Relaxed structures from a DFT study of Si on Ga's site at the threading edge (a-type) dislocation in GaN (P63mc)

They can include metastable forms and reference structures, such as a clean host or a free molecule. Learned potentials proposed many of the starting structures, and made any amorphous part.

The defect in the dipole's cell (Ga339N340Si, charge +1), relaxed in r2SCAN:
680
Lattice="27.1054 0 -0.0001 1.511 27.6512 -0.0001 0 0 10.3674" pbc="T T T"
Ga 16.19 1.605 0
Ga 12.82 1.767 0
Ga 9.425 1.951 -0.001
Ga 7.866 4.755 -0.001
Ga 17.971 9.798 0.004
Ga 21.073 9.767 0.002
Ga 14.906 9.935 0.003
Ga 24.161 9.852 -0.001
Ga 11.892 10.126 0.001
Ga 19.517 12.531 0.009
Ga 22.572 12.573 0.002
Ga 16.486 12.677 0.008
Ga 13.494 12.891 0.004
Ga 10.522 13.121 0
Ga 21.018 15.266 0.01
Ga 18.031 15.369 0.029
Ga 24.025 15.459 0.004
Ga 15.066 15.658 0.013
Ga 12.071 15.859 0.006
Ga 9.042 16.012 0.002
Si 19.549 18.019 0.007
Ga 22.412 18.151 -0.001
Ga 16.705 18.444 0.014
Ga 13.686 18.605 0.01
Ga 10.615 18.746 0.005
Ga 7.504 18.815 0.001
Ga 18.6 21.082 0.03
Ga 15.44 21.321 0.022
Ga 26.611 21.363 0.004
Ga 9.102 21.546 0.002
Ga 12.287 21.457 0.007
Ga 5.901 21.563 -0.001
Ga 21.038 23.657 0.018
Ga 17.507 23.891 0.014
Ga 24.578 23.936 0.001
Ga 14.117 24.098 0.008
Ga 10.795 24.238 0.002
Ga 7.505 24.293 -0.001
Ga 19.346 26.477 0.002
Ga 22.721 26.482 -0.001
Ga 15.937 26.658 0.004
Ga 26.15 26.675 -0.001
Ga 12.545 26.848 0.003
Ga 9.173 27 -0.001
N 19.564 18.047 1.757
N 2.09 7.362 1.949
N 5.21 7.798 1.948
N 6.779 7.808 1.949
N 17.975 9.811 1.949
N 21.075 9.776 1.946
N 24.166 9.859 1.942
N 11.877 10.144 1.946
N 27.207 10.055 1.94
N 3.032 10.378 1.92
N 8.942 10.418 1.923
N 5.986 10.651 1.897
N 19.522 12.554 1.943
N 22.569 12.582 1.936
N 16.499 12.7 1.949
N 25.578 12.776 1.937
N 13.508 12.915 1.949
N 1.431 13.069 1.933
N 10.531 13.135 1.939
N 4.435 13.294 1.926
N 7.525 13.314 1.928
N 21.03 15.28 1.921
N 24.017 15.47 1.934
N 26.969 15.785 1.935
N 12.085 15.879 1.948
N 2.883 15.991 1.935
N 9.056 16.031 1.941
N 5.968 16.069 1.937
N 22.474 18.122 1.907
N 25.359 18.499 1.923
N 1.285 18.698 1.937
N 4.383 18.803 1.942
N 7.509 18.822 1.945
N 10.621 18.758 1.949
N 23.49 21.174 1.923
N 2.694 21.491 1.95
N 19.52 1.523 1.964
N 16.194 1.58 1.966
N 22.856 1.569 1.963
N 12.819 1.742 1.965
N 26.251 1.728 1.962
N 2.562 1.915 1.965
N 9.422 1.927 1.967
N 5.995 2.092 1.972
N 17.881 4.272 1.959
N 21.162 4.26 1.958
N 24.47 4.333 1.958
N 14.588 4.366 1.961
N 0.729 4.497 1.96
N 11.244 4.533 1.964
N 4.168 4.711 1.969
N 7.818 4.728 1.971
N 19.522 7.005 1.954
N 22.731 7.028 1.952
N 16.322 7.069 1.955
N 25.952 7.145 1.951
N 13.121 7.209 1.956
N 9.892 7.412 1.952
N 14.905 9.951 1.95
N 18.04 15.412 1.954
N 15.082 15.684 1.956
N 16.696 18.442 1.956
N 13.683 18.62 1.953
N 18.545 21.139 1.962
N 15.459 21.304 1.977
N 26.608 21.352 1.955
N 9.107 21.541 1.955
N 12.297 21.452 1.96
N 5.902 21.556 1.952
N 21.029 23.619 1.988
N 17.505 23.875 1.978
N 24.573 23.903 1.964
N 14.124 24.067 1.968
N 27.97 24.091 1.958
N 4.206 24.231 1.958
N 10.801 24.217 1.963
N 7.507 24.275 1.96
N 19.35 26.448 1.974
N 22.714 26.45 1.97
N 15.94 26.63 1.969
N 26.146 26.638 1.963
N 2.449 26.821 1.961
N 12.551 26.818 1.966
N 5.834 26.975 1.965
N 9.179 26.974 1.966
Ga 19.914 19.927 2.394
Ga 21.036 17.072 2.548
Ga 22.151 19.959 2.452
Ga 17.85 0.666 2.592
Ga 21.192 0.666 2.59
Ga 14.472 0.823 2.594
Ga 24.588 0.826 2.591
Ga 0.892 1.008 2.591
Ga 11.082 1.007 2.595
Ga 4.309 1.178 2.589
Ga 7.679 1.178 2.591
Ga 16.217 3.432 2.592
Ga 19.52 3.374 2.591
Ga 22.829 3.419 2.59
Ga 12.881 3.585 2.592
Ga 26.186 3.567 2.59
Ga 2.483 3.756 2.594
Ga 9.498 3.771 2.596
Ga 5.995 3.971 2.595
Ga 17.907 6.116 2.592
Ga 21.134 6.101 2.591
Ga 14.684 6.211 2.592
Ga 24.373 6.173 2.589
Ga 0.528 6.333 2.588
Ga 11.448 6.375 2.59
Ga 3.818 6.534 2.589
Ga 8.173 6.554 2.592
Ga 19.517 8.841 2.595
Ga 16.398 8.908 2.597
Ga 22.649 8.863 2.593
Ga 25.756 8.979 2.592
Ga 13.32 9.052 2.597
Ga 1.699 9.186 2.593
Ga 10.288 9.244 2.596
Ga 4.609 9.554 2.586
Ga 7.376 9.57 2.586
Ga 17.973 11.637 2.599
Ga 21.057 11.599 2.595
Ga 24.131 11.686 2.591
Ga 14.938 11.79 2.599
Ga 27.152 11.894 2.588
Ga 11.941 11.993 2.594
Ga 3.005 12.197 2.587
Ga 8.969 12.238 2.591
Ga 5.985 12.406 2.588
Ga 19.508 14.359 2.605
Ga 22.577 14.39 2.592
Ga 16.484 14.525 2.608
Ga 25.585 14.604 2.586
Ga 13.516 14.761 2.598
Ga 1.437 14.899 2.586
Ga 10.524 14.966 2.594
Ga 4.445 15.097 2.59
Ga 7.504 15.118 2.592
Ga 18.046 17.234 2.577
Ga 24.019 17.291 2.572
Ga 15.122 17.53 2.604
Ga 26.938 17.622 2.581
Ga 12.108 17.716 2.596
Ga 2.863 17.813 2.587
Ga 5.951 17.889 2.59
Ga 9.048 17.854 2.593
Ga 16.945 20.266 2.626
Ga 25.109 20.318 2.578
Ga 1.14 20.522 2.587
Ga 13.829 20.454 2.602
Ga 4.317 20.63 2.588
Ga 10.677 20.588 2.595
Ga 7.502 20.651 2.591
Ga 19.148 22.903 2.6
Ga 22.923 22.936 2.578
Ga 15.744 23.128 2.596
Ga 26.336 23.169 2.582
Ga 2.574 23.319 2.585
Ga 12.42 23.285 2.593
Ga 5.868 23.389 2.588
Ga 9.139 23.376 2.591
Ga 21.032 25.535 2.588
Ga 17.596 25.714 2.597
Ga 24.48 25.734 2.591
Ga 14.199 25.902 2.596
Ga 27.895 25.922 2.589
Ga 4.173 26.071 2.589
Ga 7.506 26.118 2.59
Ga 10.832 26.059 2.592
N 17.911 6.121 4.546
N 21.126 6.109 4.544
N 14.709 6.212 4.545
N 24.347 6.18 4.542
N 0.446 6.325 4.537
N 11.534 6.362 4.541
N 3.56 6.493 4.518
N 8.437 6.511 4.52
N 19.514 8.839 4.54
N 16.401 8.901 4.54
N 22.641 8.86 4.537
N 13.34 9.039 4.539
N 25.738 8.969 4.532
N 1.66 9.168 4.528
N 10.332 9.222 4.532
N 4.537 9.54 4.497
N 7.451 9.556 4.499
N 17.965 11.628 4.538
N 21.054 11.592 4.534
N 24.136 11.674 4.529
N 14.936 11.78 4.541
N 27.155 11.882 4.529
N 11.941 11.976 4.538
N 3.001 12.194 4.519
N 8.977 12.233 4.523
N 5.987 12.371 4.508
N 19.497 14.346 4.536
N 22.581 14.371 4.525
N 16.492 14.527 4.546
N 25.588 14.597 4.525
N 13.516 14.745 4.543
N 1.441 14.891 4.526
N 10.521 14.956 4.535
N 4.45 15.083 4.524
N 7.498 15.102 4.527
N 21.02 17.009 4.465
N 18.091 17.252 4.508
N 23.987 17.289 4.507
N 26.915 17.615 4.528
N 12.12 17.707 4.544
N 2.854 17.806 4.531
N 9.048 17.846 4.538
N 5.948 17.884 4.534
N 20.241 19.843 4.49
N 21.808 19.868 4.51
N 24.942 20.308 4.536
N 28.189 20.522 4.543
N 4.299 20.634 4.542
N 7.502 20.654 4.545
N 26.306 23.178 4.549
N 2.562 23.334 4.549
N 5.865 23.403 4.549
N 17.846 0.687 4.56
N 21.195 0.69 4.558
N 14.473 0.843 4.558
N 24.585 0.853 4.554
N 0.888 1.035 4.555
N 11.085 1.029 4.558
N 4.314 1.21 4.56
N 7.675 1.208 4.561
N 16.218 3.447 4.553
N 19.519 3.389 4.552
N 22.827 3.438 4.551
N 12.89 3.599 4.553
N 26.176 3.586 4.55
N 2.469 3.77 4.558
N 9.513 3.781 4.56
N 5.995 4.03 4.571
N 15.152 17.519 4.553
N 17.13 20.25 4.585
N 13.894 20.448 4.56
N 10.697 20.588 4.55
N 19.209 22.918 4.577
N 22.864 22.96 4.55
N 15.777 23.132 4.564
N 12.434 23.294 4.558
N 9.143 23.387 4.552
N 21.032 25.567 4.568
N 17.605 25.726 4.567
N 24.471 25.755 4.558
N 14.205 25.919 4.561
N 27.888 25.945 4.553
N 4.173 26.096 4.554
N 7.506 26.137 4.555
N 10.831 26.08 4.558
Ga 4.883 7.716 5.082
Ga 7.109 7.73 5.084
Ga 22.406 18.111 5.124
Ga 23.211 21.139 5.141
Ga 19.52 1.547 5.182
Ga 16.189 1.606 5.183
Ga 22.86 1.6 5.181
Ga 12.82 1.766 5.184
Ga 26.249 1.756 5.181
Ga 2.557 1.94 5.181
Ga 9.426 1.949 5.183
Ga 5.995 2.126 5.179
Ga 17.881 4.286 5.181
Ga 21.161 4.275 5.18
Ga 14.592 4.38 5.18
Ga 24.464 4.351 5.178
Ga 0.71 4.51 5.175
Ga 11.263 4.543 5.177
Ga 4.121 4.738 5.182
Ga 7.866 4.754 5.183
Ga 19.521 7.007 5.182
Ga 22.718 7.03 5.18
Ga 16.332 7.069 5.182
Ga 25.909 7.144 5.176
Ga 13.166 7.205 5.179
Ga 1.944 7.353 5.176
Ga 10.042 7.399 5.179
Ga 17.971 9.799 5.187
Ga 21.072 9.765 5.185
Ga 24.164 9.847 5.183
Ga 14.908 9.938 5.187
Ga 27.193 10.044 5.18
Ga 11.893 10.127 5.185
Ga 3.011 10.376 5.175
Ga 8.966 10.414 5.178
Ga 5.988 10.575 5.164
Ga 19.516 12.532 5.19
Ga 22.578 12.559 5.185
Ga 16.492 12.686 5.191
Ga 25.588 12.762 5.179
Ga 13.497 12.893 5.188
Ga 1.442 13.058 5.178
Ga 10.523 13.122 5.184
Ga 4.45 13.266 5.178
Ga 7.512 13.285 5.181
Ga 21.035 15.256 5.183
Ga 18.05 15.422 5.185
Ga 24.02 15.463 5.172
Ga 15.071 15.662 5.194
Ga 26.98 15.77 5.177
Ga 12.075 15.862 5.19
Ga 2.894 15.974 5.18
Ga 9.043 16.013 5.186
Ga 5.967 16.055 5.182
Ga 19.65 18.106 5.157
Ga 16.733 18.415 5.201
Ga 25.326 18.483 5.178
Ga 13.696 18.606 5.196
Ga 1.271 18.686 5.18
Ga 10.62 18.747 5.189
Ga 4.377 18.796 5.182
Ga 7.505 18.815 5.185
Ga 18.877 21.089 5.188
Ga 15.558 21.296 5.183
Ga 26.516 21.344 5.162
Ga 2.665 21.495 5.178
Ga 9.112 21.545 5.185
Ga 12.326 21.452 5.188
Ga 5.895 21.561 5.182
Ga 21.035 23.695 5.19
Ga 17.525 23.885 5.196
Ga 24.555 23.917 5.183
Ga 14.134 24.082 5.189
Ga 27.96 24.11 5.18
Ga 4.203 24.25 5.181
Ga 10.802 24.232 5.186
Ga 7.506 24.29 5.183
Ga 19.346 26.485 5.185
Ga 22.721 26.49 5.183
Ga 15.94 26.656 5.189
Ga 26.145 26.669 5.183
Ga 2.448 26.85 5.182
Ga 12.55 26.842 5.186
Ga 5.837 27 5.181
Ga 9.174 26.997 5.183
N 19.52 1.522 7.148
N 16.194 1.578 7.15
N 22.855 1.569 7.147
N 12.821 1.74 7.149
N 26.25 1.727 7.145
N 2.562 1.915 7.148
N 17.881 4.272 7.143
N 21.162 4.259 7.142
N 24.47 4.333 7.142
N 14.588 4.366 7.145
N 0.729 4.496 7.144
N 11.245 4.532 7.147
N 19.522 7.005 7.137
N 22.731 7.028 7.136
N 16.322 7.069 7.139
N 25.952 7.144 7.135
N 13.121 7.21 7.14
N 2.09 7.363 7.132
N 9.893 7.412 7.136
N 5.21 7.798 7.131
N 6.779 7.808 7.133
N 17.975 9.811 7.132
N 21.074 9.775 7.129
N 24.166 9.858 7.127
N 14.906 9.953 7.134
N 11.878 10.144 7.13
N 27.207 10.056 7.123
N 3.032 10.379 7.104
N 8.942 10.418 7.107
N 5.986 10.652 7.081
N 19.522 12.552 7.125
N 22.568 12.579 7.121
N 16.504 12.704 7.132
N 25.575 12.777 7.119
N 13.509 12.916 7.133
N 1.43 13.071 7.116
N 10.532 13.136 7.123
N 4.434 13.295 7.109
N 7.525 13.315 7.112
N 21.03 15.283 7.117
N 18.05 15.434 7.128
N 24.012 15.47 7.105
N 15.085 15.686 7.138
N 26.964 15.788 7.119
N 12.088 15.881 7.131
N 2.88 15.993 7.118
N 9.057 16.032 7.124
N 5.967 16.07 7.121
N 19.608 18.092 7.082
N 22.435 18.087 7.055
N 25.336 18.503 7.121
N 13.693 18.622 7.139
N 1.276 18.699 7.122
N 4.38 18.803 7.126
N 7.509 18.822 7.129
N 10.624 18.758 7.133
N 18.736 21.097 7.147
N 23.405 21.171 7.068
N 15.49 21.309 7.129
N 26.598 21.36 7.11
N 2.69 21.491 7.128
N 9.111 21.541 7.137
N 12.309 21.452 7.139
N 5.902 21.556 7.133
N 24.564 23.889 7.148
N 27.969 24.09 7.14
N 4.205 24.231 7.141
N 10.804 24.215 7.146
N 7.508 24.274 7.143
N 26.144 26.634 7.146
N 2.448 26.821 7.144
N 12.552 26.816 7.149
N 5.834 26.974 7.148
N 9.179 26.973 7.15
N 9.422 1.927 7.151
N 5.996 2.092 7.156
N 4.168 4.71 7.153
N 7.819 4.728 7.155
N 16.719 18.431 7.153
N 21.035 23.62 7.174
N 17.523 23.849 7.164
N 14.13 24.063 7.15
N 19.352 26.445 7.157
N 22.714 26.449 7.155
N 15.945 26.622 7.153
Ga 17.85 0.664 7.776
Ga 21.193 0.666 7.775
Ga 14.474 0.819 7.777
Ga 24.587 0.824 7.774
Ga 0.892 1.007 7.775
Ga 11.083 1.006 7.778
Ga 4.31 1.178 7.773
Ga 7.68 1.178 7.774
Ga 16.217 3.431 7.775
Ga 19.519 3.373 7.775
Ga 22.829 3.418 7.774
Ga 12.882 3.584 7.776
Ga 26.185 3.566 7.773
Ga 2.483 3.755 7.778
Ga 9.498 3.771 7.779
Ga 5.995 3.971 7.779
Ga 17.907 6.115 7.776
Ga 21.134 6.101 7.775
Ga 14.684 6.21 7.776
Ga 24.372 6.173 7.773
Ga 0.528 6.333 7.771
Ga 11.448 6.374 7.774
Ga 3.818 6.534 7.772
Ga 8.173 6.554 7.775
Ga 19.517 8.84 7.779
Ga 16.398 8.908 7.781
Ga 22.649 8.862 7.777
Ga 25.756 8.979 7.776
Ga 13.321 9.052 7.78
Ga 1.699 9.187 7.776
Ga 10.289 9.244 7.779
Ga 4.609 9.555 7.769
Ga 7.376 9.57 7.77
Ga 17.973 11.636 7.784
Ga 21.056 11.597 7.78
Ga 24.131 11.685 7.776
Ga 14.939 11.793 7.781
Ga 27.151 11.895 7.771
Ga 11.942 11.994 7.778
Ga 3.004 12.198 7.771
Ga 8.97 12.239 7.774
Ga 5.985 12.407 7.772
Ga 19.503 14.353 7.781
Ga 22.578 14.383 7.774
Ga 16.489 14.53 7.781
Ga 25.583 14.603 7.77
Ga 13.517 14.761 7.782
Ga 1.435 14.9 7.77
Ga 10.525 14.967 7.777
Ga 4.443 15.098 7.773
Ga 7.504 15.118 7.775
Ga 21.023 17.046 7.785
Ga 18.056 17.224 7.797
Ga 24.017 17.265 7.771
Ga 15.125 17.527 7.788
Ga 26.934 17.622 7.771
Ga 12.111 17.717 7.781
Ga 2.859 17.814 7.772
Ga 5.95 17.89 7.774
Ga 9.049 17.854 7.777
Ga 22.45 19.783 7.833
Ga 16.936 20.271 7.791
Ga 25.144 20.336 7.773
Ga 1.14 20.525 7.765
Ga 13.839 20.457 7.779
Ga 4.316 20.631 7.769
Ga 10.681 20.589 7.775
Ga 7.503 20.651 7.772
Ga 19.176 22.906 7.806
Ga 22.912 22.943 7.785
Ga 15.748 23.13 7.785
Ga 26.339 23.174 7.769
Ga 2.575 23.32 7.769
Ga 12.422 23.285 7.777
Ga 5.868 23.389 7.771
Ga 9.14 23.376 7.774
Ga 21.034 25.537 7.779
Ga 17.602 25.703 7.778
Ga 24.479 25.73 7.772
Ga 14.2 25.9 7.778
Ga 27.895 25.922 7.772
Ga 4.173 26.071 7.772
Ga 7.506 26.118 7.773
Ga 10.833 26.058 7.775
Ga 19.68 19.73 7.989
N 22.317 19.856 9.615
N 17.847 0.681 9.744
N 21.193 0.685 9.742
N 14.473 0.844 9.741
N 24.587 0.857 9.737
N 0.89 1.039 9.738
N 11.083 1.033 9.742
N 4.314 1.212 9.743
N 7.675 1.21 9.745
N 16.219 3.446 9.737
N 19.518 3.387 9.736
N 22.826 3.437 9.734
N 12.89 3.599 9.737
N 26.176 3.588 9.734
N 2.47 3.772 9.741
N 9.512 3.783 9.743
N 17.912 6.121 9.729
N 21.126 6.109 9.728
N 14.71 6.211 9.728
N 24.346 6.18 9.725
N 0.445 6.326 9.721
N 11.533 6.362 9.724
N 3.559 6.493 9.701
N 8.436 6.512 9.704
N 19.515 8.839 9.723
N 16.401 8.901 9.724
N 22.641 8.861 9.72
N 13.339 9.037 9.722
N 25.736 8.972 9.716
N 1.659 9.168 9.711
N 10.331 9.221 9.716
N 4.537 9.54 9.681
N 7.451 9.555 9.683
N 17.965 11.628 9.722
N 21.054 11.594 9.718
N 24.13 11.682 9.714
N 14.932 11.775 9.723
N 27.155 11.88 9.712
N 11.939 11.974 9.721
N 3.001 12.193 9.702
N 8.976 12.232 9.706
N 5.986 12.371 9.692
N 19.495 14.346 9.711
N 22.565 14.398 9.705
N 16.479 14.515 9.72
N 25.587 14.59 9.707
N 13.511 14.742 9.726
N 1.441 14.888 9.709
N 10.519 14.954 9.718
N 4.451 15.081 9.707
N 7.497 15.101 9.71
N 20.901 17.104 9.741
N 23.969 17.264 9.695
N 15.151 17.509 9.733
N 26.921 17.607 9.711
N 12.115 17.702 9.727
N 2.858 17.803 9.715
N 9.046 17.844 9.721
N 5.949 17.882 9.717
N 16.899 20.284 9.731
N 25.129 20.336 9.716
N 1.142 20.525 9.719
N 13.822 20.451 9.735
N 4.316 20.633 9.723
N 10.674 20.587 9.73
N 7.5 20.653 9.726
N 22.909 22.967 9.748
N 26.334 23.191 9.736
N 2.572 23.339 9.733
N 12.422 23.299 9.742
N 5.867 23.404 9.733
N 9.139 23.389 9.736
N 17.602 25.725 9.746
N 24.479 25.766 9.738
N 14.198 25.93 9.742
N 27.895 25.955 9.736
N 4.176 26.1 9.737
N 7.506 26.14 9.738
N 10.829 26.084 9.741
N 5.995 4.032 9.755
N 18.121 17.217 9.768
N 19.567 19.594 9.799
N 19.173 22.874 9.771
N 15.746 23.146 9.752
N 21.029 25.543 9.755
Ga 4.883 7.716 10.266
Ga 7.109 7.73 10.268
Ga 5.988 10.574 10.348
Ga 25.33 18.486 10.348
Ga 23.418 21.164 10.344
Ga 19.52 1.545 10.366
Ga 22.859 1.598 10.365
Ga 26.25 1.759 10.364
Ga 2.558 1.943 10.365
Ga 5.995 2.128 10.363
Ga 17.882 4.285 10.365
Ga 21.161 4.274 10.364
Ga 14.593 4.379 10.364
Ga 24.464 4.351 10.361
Ga 0.71 4.512 10.359
Ga 11.263 4.543 10.361
Ga 4.122 4.739 10.365
Ga 19.521 7.007 10.366
Ga 22.718 7.031 10.364
Ga 16.333 7.068 10.366
Ga 25.908 7.146 10.36
Ga 13.165 7.204 10.363
Ga 1.944 7.353 10.36
Ga 10.041 7.399 10.362
Ga 27.193 10.043 10.365
Ga 3.011 10.375 10.358
Ga 8.966 10.414 10.361
Ga 25.589 12.76 10.365
Ga 1.442 13.056 10.361
Ga 4.45 13.265 10.362
Ga 7.511 13.284 10.364
Ga 26.98 15.766 10.362
Ga 2.895 15.972 10.364
Ga 5.967 16.054 10.365
Ga 1.277 18.686 10.363
Ga 4.38 18.796 10.365
Ga 2.696 21.499 10.365
Ga 27.974 24.123 10.365
Ga 4.208 24.255 10.365
Ga 2.452 26.855 10.366
Ga 5.838 27.003 10.365
